Relaxed crystal structures

VPSe3 (P312), relaxed in r2SCAN+rVV10:
{"group": "P312", "cell": {"a": 6.266, "c": 6.267}, "sites": [["V", "1a", 0, 0, 0], ["V", "1b", 0, 0, 0.5], ["P", "2h", "1/3", "2/3", 0.1797], ["Se", "6l", 0.3451, 0.0217, 0.2506]]}

NbPSe3 (R-3), relaxed in r2SCAN:
{"group": "R-3", "cell": {"a": 6.228, "c": 20.824}, "sites": [["Nb", "6c", 0, 0, 0.1668], ["P", "6c", 0, 0, 0.4462], ["Se", "18f", 0.3327, 0.0091, 0.0843]]}

Fe4PSe3 (P4mm), relaxed in r2SCAN+rVV10:
{"group": "P4mm", "cell": {"a": 5.409, "c": 5.51}, "sites": [["Fe", "4d", 0.2464, 0.2464, 0], ["P", "1a", 0, 0, 0.233], ["Se", "1b", 0.5, 0.5, 0.264], ["Se", "2c", 0.5, 0, 0.7293]]}

FePSe3 (P-1), relaxed in r2SCAN+rVV10:
{"group": "P-1", "cell": {"a": 6.188, "b": 7.493, "c": 9.884, "alpha": 76.06, "beta": 88.92, "gamma": 89.39}, "sites": [["Fe", "2i", 0.2123, 0.0673, 0.4307], ["Fe", "2i", 0.2511, 0.4214, 0.0749], ["P", "2i", 0.2527, 0.6411, 0.6947], ["P", "2i", 0.2579, 0.8617, 0.8086], ["Se", "2i", 0.0809, 0.7452, 0.0055], ["Se", "2i", 0.0817, 0.0928, 0.6696], ["Se", "2i", 0.093, 0.4062, 0.3304], ["Se", "2i", 0.3999, 0.0828, 0.1713], ["Se", "2i", 0.4233, 0.4126, 0.8368], ["Se", "2i", 0.4243, 0.7601, 0.4979]]}

VPSe3 (C2/m), relaxed in r2SCAN+rVV10:
{"group": "C2/m", "cell": {"a": 6.224, "b": 10.786, "c": 7.002, "beta": 107}, "sites": [["V", "4g", 0, 0.1669, 0], ["P", "4i", 0.4456, 0, 0.8361], ["Se", "4i", 0.2379, 0, 0.2474], ["Se", "8j", 0.2467, 0.1718, 0.7524]]}

VPSe3 (R-3), relaxed in HSE06+D3:
{"group": "R-3", "cell": {"a": 6.154, "c": 19.192}, "sites": [["V", "6c", 0, 0, 0.1669], ["P", "6c", 0, 0, 0.4434], ["Se", "18f", 0.3322, 0.0095, 0.0802]]}
